Relaxed structures from a DFT study of Bi on Si's site at the Frank partial of interstitial type in Si (Fd-3m)

They can include metastable forms and reference structures, such as a clean host or a free molecule. Learned potentials proposed many of the starting structures, and made any amorphous part.

The defect in the dipole's cell (BiSi623, charge -1), relaxed in r2SCAN:
624
Lattice="20.0514 -20.3168 -0.0005 20.2121 20.3168 -0.0013 0 0 15.3992" pbc="T T T"
Si 25.355 -12.396 0.021
Si 18.636 -9.761 0.016
Si 14.126 -9.119 0.001
Si 20.884 -9.023 0.038
Si 14.143 -6.737 0.042
Si 25.557 6.782 0.041
Si 18.805 9.022 0.038
Si 25.596 9.173 0.001
Si 21.056 9.768 0.016
Si 14.339 12.402 0.02
Si 25.369 -10.054 0.059
Si 27.655 -9.527 0.103
Si 27.652 -7.146 0.12
Si 20.904 -6.676 0.079
Si 29.92 -6.571 0.133
Si 23.179 -6.005 0.101
Si 16.372 -5.88 0.066
Si 23.206 -3.639 0.14
Si 16.385 -3.505 0.118
Si 11.804 -2.8 0.12
Si 18.659 -2.733 0.129
Si 21.029 2.746 0.128
Bi 28.011 2.716 0.096
Si 23.302 3.528 0.117
Si 16.45 3.608 0.14
Si 23.328 5.907 0.064
Si 16.497 5.983 0.1
Si 9.776 6.56 0.132
Si 18.776 6.671 0.078
Si 12.041 7.142 0.12
Si 12.04 9.523 0.103
Si 14.324 10.058 0.058
Si 29.939 -4.179 0.179
Si 25.487 -2.96 0.17
Si 18.706 -0.364 0.193
Si 20.978 0.375 0.194
Si 14.165 2.9 0.168
Si 9.756 4.165 0.177
Si 25.425 -0.566 0.291
Si 14.176 0.481 0.281
Si 11.917 -0.289 0.425
Si 27.707 -0.079 0.478
Si 8.3 -1.338 1.472
Si 31.36 1.369 1.464
Si 6.013 -1.136 1.597
Si 33.651 1.161 1.601
Si 19.741 -19.146 1.749
Si 35.836 -1.938 1.737
Si 33.726 -1.103 1.656
Si 5.952 1.125 1.655
Si 3.841 1.954 1.738
Si 37.806 1.984 1.731
Si 22.087 18.348 1.73
Si 19.94 19.159 1.748
Si 17.556 -15.99 1.833
Si 6.399 -4.769 1.839
Si 8.515 -3.631 1.84
Si 31.221 3.677 1.85
Si 33.329 4.805 1.848
Si 22.137 16.005 1.833
Si 24.116 -16.063 1.868
Si 19.752 -15.203 1.852
Si 26.44 -13.254 1.945
Si 13.074 -13.183 1.867
Si 19.746 -12.872 1.896
Si 15.258 -12.215 1.887
Si 21.983 -12.149 1.92
Si 15.266 -9.856 1.924
Si 10.809 -9.545 1.888
Si 17.495 -9.012 1.946
Si 10.871 -7.176 1.886
Si 33.33 -4.73 1.898
Si 35.625 -4.24 1.868
Si 6.36 4.737 1.898
Si 28.835 7.237 1.882
Si 22.207 9.029 1.944
Si 28.902 9.606 1.889
Si 24.437 9.884 1.923
Si 17.711 12.156 1.918
Si 24.448 12.243 1.884
Si 19.947 12.882 1.895
Si 26.632 13.222 1.864
Si 13.254 13.26 1.945
Si 19.942 15.214 1.852
Si 28.74 -10.444 2.032
Si 22.002 -9.815 1.961
Si 24.279 -9.194 1.987
Si 31.004 -7.501 2.044
Si 24.298 -6.834 2.024
Si 17.513 -6.65 1.988
Si 12.98 -6.006 1.97
Si 19.773 -5.885 2.008
Si 12.975 -3.578 2.035
Si 19.879 3.53 2.05
Si 19.918 5.894 2.006
Si 26.72 6.06 1.973
Si 13.108 6.209 2.048
Si 22.181 6.666 1.987
Si 15.389 6.829 2.022
Si 8.693 7.495 2.042
Si 15.413 9.193 1.985
Si 17.69 9.82 1.96
Si 10.957 10.439 2.033
Si 26.579 -6.223 2.052
Si 26.609 -3.822 2.091
Si 19.803 -3.522 2.051
Si 22.088 -2.801 2.071
Si 15.23 -2.724 2.05
Si 22.105 -0.423 2.13
Si 17.569 0.426 2.126
Si 24.424 2.727 2.06
Si 17.593 2.802 2.068
Si 10.791 3.158 2.137
Si 13.069 3.803 2.083
Si 28.899 -3.222 2.163
Si 15.305 -0.332 2.179
Si 24.365 0.33 2.19
Si 26.626 3.652 2.175
Si 10.878 0.722 2.425
Si 28.817 -0.82 2.491
Si 8.827 -0.067 3.334
Si 30.857 0.083 3.328
Si 5.037 -1.929 3.544
Si 34.642 1.953 3.545
Si 32.531 -1.582 3.577
Si 2.881 -1.161 3.646
Si 36.795 1.176 3.643
Si 7.152 1.595 3.575
Si 20.755 -18.343 3.678
Si 36.839 -1.138 3.661
Si 2.841 1.153 3.662
Si 18.925 18.356 3.677
Si 20.828 -16.001 3.773
Si 23.045 -15.266 3.796
Si 16.474 -15.218 3.77
Si 23.074 -12.952 3.842
Si 16.424 -12.895 3.808
Si 18.638 -12.095 3.825
Si 11.951 -10.214 3.812
Si 9.718 -6.528 3.8
Si 5.192 -4.218 3.754
Si 9.74 -4.143 3.788
Si 32.246 -3.872 3.82
Si 7.444 3.88 3.819
Si 29.949 4.185 3.777
Si 34.52 4.245 3.763
Si 29.981 6.572 3.795
Si 32.109 7.74 3.792
Si 27.751 10.258 3.814
Si 21.061 12.11 3.824
Si 27.804 12.618 3.794
Si 23.276 12.916 3.805
Si 16.619 12.961 3.84
Si 23.235 15.239 3.764
Si 16.646 15.276 3.795
Si 18.863 16.013 3.772
Si 25.355 -12.398 3.871
Si 25.37 -10.056 3.91
Si 18.642 -9.754 3.867
Si 14.107 -9.147 3.851
Si 20.892 -9.012 3.889
Si 14.131 -6.757 3.891
Si 20.916 -6.662 3.929
Si 16.364 -5.891 3.916
Si 23.334 5.904 3.913
Si 16.496 5.983 3.95
Si 18.776 6.671 3.928
Si 25.564 6.793 3.894
Si 18.805 9.022 3.887
Si 25.596 9.185 3.854
Si 21.055 9.769 3.865
Si 14.324 10.058 3.908
Si 14.339 12.402 3.871
Si 27.655 -9.529 3.955
Si 27.654 -7.149 3.974
Si 29.923 -6.583 3.993
Si 23.195 -5.979 3.951
Si 29.942 -4.197 4.049
Si 23.235 -3.604 3.992
Si 16.379 -3.513 3.969
Si 25.521 -2.901 4.022
Si 11.804 -2.8 3.969
Si 18.654 -2.739 3.98
Si 18.702 -0.368 4.045
Si 20.972 0.372 4.047
Si 21.018 2.744 3.985
Si 27.894 2.814 3.997
Si 14.165 2.899 4.018
Si 23.288 3.522 3.978
Si 16.45 3.608 3.99
Si 9.757 4.165 4.027
Si 9.777 6.561 3.982
Si 12.041 7.142 3.97
Si 12.04 9.523 3.955
Si 25.506 -0.481 4.136
Si 14.175 0.48 4.131
Si 11.917 -0.289 4.275
Si 27.766 0.286 4.285
Si 8.3 -1.337 5.322
Si 31.379 1.356 5.322
Si 6.013 -1.136 5.447
Si 33.668 1.155 5.448
Si 33.732 -1.107 5.506
Si 5.951 1.125 5.505
Si 19.739 -19.145 5.598
Si 35.841 -1.941 5.588
Si 3.841 1.953 5.588
Si 37.805 1.985 5.579
Si 22.086 18.349 5.58
Si 19.938 19.159 5.598
Si 24.118 -16.064 5.717
Si 17.562 -15.99 5.688
Si 19.756 -15.202 5.705
Si 13.065 -13.193 5.714
Si 19.749 -12.87 5.746
Si 15.251 -12.22 5.735
Si 10.806 -9.558 5.737
Si 10.866 -7.184 5.734
Si 6.397 -4.768 5.689
Si 33.332 -4.729 5.748
Si 35.627 -4.243 5.719
Si 8.514 -3.631 5.69
Si 31.174 3.657 5.678
Si 6.362 4.737 5.747
Si 33.293 4.796 5.682
Si 28.831 7.219 5.731
Si 28.897 9.595 5.736
Si 24.445 12.246 5.735
Si 19.947 12.883 5.745
Si 26.63 13.223 5.713
Si 19.941 15.215 5.702
Si 22.136 16.007 5.682
Si 26.441 -13.255 5.795
Si 21.985 -12.145 5.77
Si 15.262 -9.862 5.773
Si 22.006 -9.81 5.811
Si 24.283 -9.187 5.836
Si 17.493 -9.014 5.795
Si 17.513 -6.652 5.837
Si 12.978 -6.014 5.82
Si 26.722 6.038 5.816
Si 22.182 6.665 5.835
Si 22.205 9.029 5.793
Si 15.413 9.193 5.835
Si 17.689 9.82 5.809
Si 24.434 9.888 5.773
Si 17.711 12.156 5.767
Si 13.254 13.261 5.796
Si 28.741 -10.444 5.883
Si 31.005 -7.505 5.9
Si 24.305 -6.824 5.872
Si 26.586 -6.208 5.899
Si 19.775 -5.883 5.857
Si 26.621 -3.801 5.937
Si 12.971 -3.582 5.885
Si 19.807 -3.52 5.9
Si 22.093 -2.794 5.92
Si 15.227 -2.727 5.9
Si 24.462 2.737 5.899
Si 17.588 2.801 5.92
Si 19.873 3.53 5.903
Si 26.718 3.603 5.894
Si 13.068 3.802 5.933
Si 19.918 5.894 5.856
Si 13.108 6.208 5.898
Si 15.388 6.829 5.871
Si 8.693 7.494 5.893
Si 10.958 10.436 5.886
Si 28.899 -3.157 5.991
Si 22.116 -0.418 5.977
Si 15.303 -0.334 6.029
Si 24.38 0.342 6.032
Si 17.566 0.425 5.977
Si 10.79 3.157 5.986
Si 28.809 -0.716 6.286
Si 10.877 0.721 6.275
Si 8.826 -0.067 7.185
Si 30.857 0.084 7.187
Si 5.036 -1.927 7.394
Si 32.532 -1.58 7.426
Si 7.152 1.595 7.425
Si 34.643 1.949 7.397
Si 20.754 -18.343 7.528
Si 2.88 -1.161 7.496
Si 36.839 -1.138 7.512
Si 2.84 1.152 7.512
Si 36.799 1.177 7.494
Si 18.925 18.356 7.528
Si 20.836 -16.001 7.622
Si 23.051 -15.264 7.645
Si 16.456 -15.22 7.612
Si 9.716 -6.534 7.65
Si 5.191 -4.216 7.604
Si 9.737 -4.146 7.638
Si 29.952 4.177 7.628
Si 34.496 4.241 7.598
Si 29.982 6.566 7.646
Si 32.108 7.737 7.641
Si 27.799 12.613 7.643
Si 23.233 15.243 7.613
Si 16.648 15.275 7.646
Si 18.864 16.013 7.623
Si 23.077 -12.95 7.691
Si 16.419 -12.897 7.655
Si 25.357 -12.394 7.72
Si 18.636 -12.096 7.674
Si 11.95 -10.217 7.664
Si 18.641 -9.755 7.716
Si 14.107 -9.149 7.701
Si 20.891 -9.011 7.738
Si 14.132 -6.758 7.741
Si 32.247 -3.868 7.669
Si 7.444 3.879 7.669
Si 25.566 6.782 7.737
Si 18.803 9.022 7.737
Si 25.592 9.175 7.699
Si 21.054 9.769 7.715
Si 27.748 10.25 7.662
Si 21.06 12.111 7.673
Si 14.34 12.402 7.721
Si 23.273 12.922 7.654
Si 16.62 12.96 7.69
Si 25.372 -10.051 7.758
Si 27.657 -9.523 7.803
Si 27.655 -7.141 7.82
Si 20.917 -6.66 7.778
Si 29.919 -6.558 7.834
Si 23.197 -5.976 7.8
Si 16.365 -5.891 7.765
Si 23.239 -3.6 7.841
Si 16.38 -3.512 7.818
Si 11.802 -2.803 7.819
Si 18.656 -2.737 7.829
Si 21.031 2.747 7.827
Si 27.891 2.821 7.814
Si 23.309 3.524 7.816
Si 16.444 3.607 7.84
Si 23.332 5.906 7.764
Si 16.495 5.983 7.8
Si 9.777 6.559 7.832
Si 18.775 6.671 7.777
Si 12.042 7.139 7.82
Si 12.042 9.518 7.805
Si 14.324 10.058 7.759
Si 29.936 -4.16 7.882
Si 25.524 -2.893 7.87
Si 18.706 -0.365 7.893
Si 20.979 0.375 7.893
Si 14.16 2.898 7.868
Si 9.756 4.164 7.877
Si 25.511 -0.473 7.983
Si 14.173 0.479 7.981
Si 11.915 -0.291 8.125
Si 27.768 0.302 8.133
Si 8.3 -1.337 9.171
Si 31.38 1.362 9.175
Si 6.012 -1.136 9.297
Si 33.668 1.156 9.301
Si 19.74 -19.146 9.449
Si 35.838 -1.94 9.438
Si 33.728 -1.107 9.359
Si 5.951 1.125 9.355
Si 3.84 1.954 9.438
Si 37.805 1.984 9.431
Si 22.086 18.348 9.431
Si 19.939 19.159 9.448
Si 17.564 -15.989 9.525
Si 19.758 -15.201 9.547
Si 6.396 -4.766 9.537
Si 8.513 -3.631 9.54
Si 31.175 3.661 9.532
Si 33.295 4.798 9.532
Si 22.137 16.006 9.534
Si 24.117 -16.064 9.569
Si 26.441 -13.254 9.644
Si 13.066 -13.191 9.563
Si 19.75 -12.869 9.593
Si 15.252 -12.219 9.584
Si 21.986 -12.145 9.618
Si 15.263 -9.861 9.622
Si 10.806 -9.557 9.588
Si 17.493 -9.013 9.644
Si 10.866 -7.183 9.585
Si 33.332 -4.728 9.597
Si 35.627 -4.242 9.567
Si 6.362 4.737 9.598
Si 28.831 7.222 9.58
Si 22.204 9.029 9.643
Si 28.897 9.596 9.586
Si 24.431 9.892 9.616
Si 17.711 12.156 9.618
Si 24.443 12.249 9.581
Si 19.947 12.882 9.595
Si 26.629 13.225 9.562
Si 13.254 13.262 9.645
Si 19.942 15.215 9.552
Si 28.741 -10.443 9.731
Si 22.007 -9.81 9.659
Si 24.283 -9.185 9.685
Si 31.004 -7.501 9.738
Si 24.305 -6.822 9.721
Si 17.513 -6.651 9.686
Si 26.586 -6.206 9.748
Si 12.978 -6.014 9.669
Si 19.776 -5.883 9.706
Si 12.971 -3.582 9.734
Si 19.808 -3.52 9.749
Si 15.227 -2.727 9.749
Si 24.461 2.737 9.747
Si 19.873 3.53 9.744
Si 26.717 3.604 9.713
Si 19.917 5.894 9.705
Si 26.723 6.042 9.667
Si 13.109 6.208 9.748
Si 22.181 6.666 9.685
Si 15.388 6.829 9.721
Si 8.693 7.495 9.742
Si 15.413 9.193 9.685
Si 17.689 9.82 9.66
Si 10.957 10.439 9.73
Si 26.622 -3.799 9.784
Si 28.899 -3.151 9.842
Si 22.094 -2.793 9.768
Si 22.116 -0.417 9.825
Si 17.567 0.425 9.825
Si 17.588 2.801 9.765
Si 10.79 3.157 9.837
Si 13.068 3.802 9.784
Si 15.303 -0.334 9.878
Si 24.379 0.344 9.878
Si 28.806 -0.709 10.137
Si 10.877 0.721 10.125
Si 8.826 -0.068 11.034
Si 30.855 0.093 11.042
Si 5.037 -1.929 11.244
Si 34.642 1.952 11.249
Si 32.525 -1.578 11.278
Si 2.881 -1.161 11.346
Si 36.796 1.175 11.346
Si 7.152 1.595 11.274
Si 20.754 -18.343 11.378
Si 36.838 -1.139 11.362
Si 2.841 1.153 11.363
Si 34.526 4.248 11.431
Si 18.925 18.356 11.378
Si 20.828 -16.001 11.471
Si 23.045 -15.265 11.495
Si 16.479 -15.215 11.454
Si 23.075 -12.952 11.54
Si 16.426 -12.893 11.502
Si 18.64 -12.094 11.522
Si 11.95 -10.212 11.515
Si 9.718 -6.527 11.5
Si 5.192 -4.218 11.455
Si 9.739 -4.142 11.487
Si 32.248 -3.869 11.518
Si 7.444 3.88 11.52
Si 29.951 4.187 11.478
Si 29.982 6.575 11.496
Si 32.11 7.742 11.49
Si 25.593 9.192 11.541
Si 27.75 10.261 11.508
Si 21.061 12.11 11.524
Si 27.803 12.621 11.491
Si 23.277 12.916 11.506
Si 16.619 12.961 11.54
Si 23.235 15.239 11.464
Si 16.646 15.276 11.496
Si 18.863 16.012 11.473
Si 25.355 -12.397 11.57
Si 25.37 -10.055 11.607
Si 18.644 -9.753 11.564
Si 14.107 -9.146 11.55
Si 20.893 -9.011 11.587
Si 14.132 -6.756 11.591
Si 20.917 -6.661 11.627
Si 23.196 -5.977 11.649
Si 16.364 -5.891 11.614
Si 27.888 2.821 11.631
Si 23.331 5.905 11.614
Si 16.496 5.983 11.649
Si 18.776 6.671 11.627
Si 25.559 6.803 11.576
Si 18.805 9.022 11.588
Si 21.055 9.769 11.566
Si 14.324 10.058 11.608
Si 14.339 12.402 11.57
Si 27.655 -9.527 11.652
Si 27.653 -7.146 11.667
Si 29.92 -6.574 11.675
Si 29.94 -4.185 11.716
Si 23.237 -3.603 11.69
Si 16.379 -3.512 11.667
Si 25.523 -2.898 11.719
Si 11.804 -2.799 11.669
Si 18.654 -2.738 11.677
Si 18.704 -0.367 11.742
Si 20.976 0.372 11.741
Si 21.017 2.744 11.67
Si 14.165 2.899 11.718
Si 23.288 3.523 11.654
Si 16.45 3.608 11.689
Si 9.756 4.165 11.727
Si 9.776 6.561 11.682
Si 12.041 7.143 11.669
Si 12.04 9.524 11.653
Si 25.504 -0.477 11.83
Si 14.175 0.48 11.83
Si 11.917 -0.289 11.974
Si 27.757 0.295 11.988
Si 8.301 -1.337 13.022
Si 31.374 1.368 13.036
Si 6.013 -1.136 13.146
Si 33.726 -1.105 13.208
Si 5.952 1.125 13.204
Si 33.663 1.158 13.153
Si 19.739 -19.146 13.299
Si 35.836 -1.939 13.288
Si 3.841 1.954 13.288
Si 37.804 1.984 13.28
Si 31.241 3.687 13.343
Si 22.087 18.348 13.28
Si 19.939 19.159 13.298
Si 24.116 -16.063 13.417
Si 17.557 -15.99 13.381
Si 19.753 -15.203 13.401
Si 13.079 -13.176 13.408
Si 19.747 -12.871 13.444
Si 15.262 -12.212 13.431
Si 10.808 -9.543 13.438
Si 10.87 -7.175 13.434
Si 6.399 -4.769 13.389
Si 33.331 -4.728 13.447
Si 35.626 -4.242 13.418
Si 8.515 -3.631 13.39
Si 26.616 3.686 13.416
Si 6.36 4.738 13.447
Si 33.341 4.814 13.362
Si 28.834 7.246 13.425
Si 28.899 9.612 13.432
Si 24.448 12.243 13.435
Si 19.947 12.882 13.445
Si 26.632 13.222 13.414
Si 19.941 15.214 13.402
Si 22.137 16.006 13.383
Si 26.44 -13.254 13.494
Si 21.983 -12.148 13.468
Si 15.267 -9.853 13.471
Si 22.003 -9.814 13.509
Si 24.28 -9.192 13.534
Si 17.496 -9.011 13.492
Si 17.514 -6.649 13.535
Si 12.981 -6.006 13.519
Si 26.713 6.083 13.505
Si 22.181 6.666 13.533
Si 22.207 9.029 13.493
Si 15.413 9.193 13.535
Si 17.69 9.82 13.51
Si 24.438 9.884 13.471
Si 17.711 12.156 13.468
Si 13.253 13.261 13.494
Si 28.74 -10.443 13.581
Si 31.003 -7.499 13.59
Si 24.3 -6.83 13.57
Si 26.582 -6.217 13.596
Si 19.774 -5.884 13.555
Si 26.619 -3.813 13.63
Si 12.974 -3.578 13.584
Si 19.804 -3.521 13.598
Si 22.089 -2.8 13.617
Si 15.23 -2.724 13.599
Si 24.427 2.734 13.586
Si 17.593 2.802 13.617
Si 19.879 3.53 13.597
Si 13.069 3.803 13.633
Si 19.918 5.894 13.555
Si 13.108 6.209 13.597
Si 15.389 6.829 13.571
Si 8.693 7.495 13.591
Si 10.956 10.44 13.581
Si 28.911 -3.197 13.671
Si 22.11 -0.423 13.675
Si 15.305 -0.332 13.728
Si 24.373 0.331 13.727
Si 17.569 0.427 13.675
Si 10.791 3.158 13.686
Si 28.815 -0.784 13.964
Si 10.878 0.722 13.975
Si 8.827 -0.067 14.884
Si 30.837 0.081 14.887
Si 5.037 -1.929 15.094
Si 32.522 -1.578 15.127
Si 7.153 1.595 15.124
Si 34.641 1.95 15.1
Si 20.755 -18.343 15.227
Si 2.882 -1.161 15.195
Si 36.839 -1.138 15.211
Si 2.841 1.153 15.212
Si 36.796 1.176 15.196
Si 18.925 18.356 15.227
Si 20.829 -16 15.322
Si 23.046 -15.265 15.345
Si 16.462 -15.221 15.312
Si 5.193 -4.218 15.304
Si 9.741 -4.144 15.338
Si 34.506 4.242 15.298
Si 30.203 4.402 15.309
Si 30.041 6.711 15.341
Si 32.159 7.81 15.339
Si 27.805 12.614 15.343
Si 23.236 15.24 15.313
Si 16.645 15.276 15.346
Si 18.863 16.013 15.323
Si 23.074 -12.952 15.391
Si 16.419 -12.898 15.355
Si 18.634 -12.1 15.373
Si 11.979 -10.165 15.364
Si 9.718 -6.529 15.35
Si 32.247 -3.869 15.37
Si 7.444 3.88 15.369
Si 27.75 10.252 15.363
Si 21.062 12.11 15.374
Si 23.277 12.917 15.355
Si 16.618 12.961 15.39
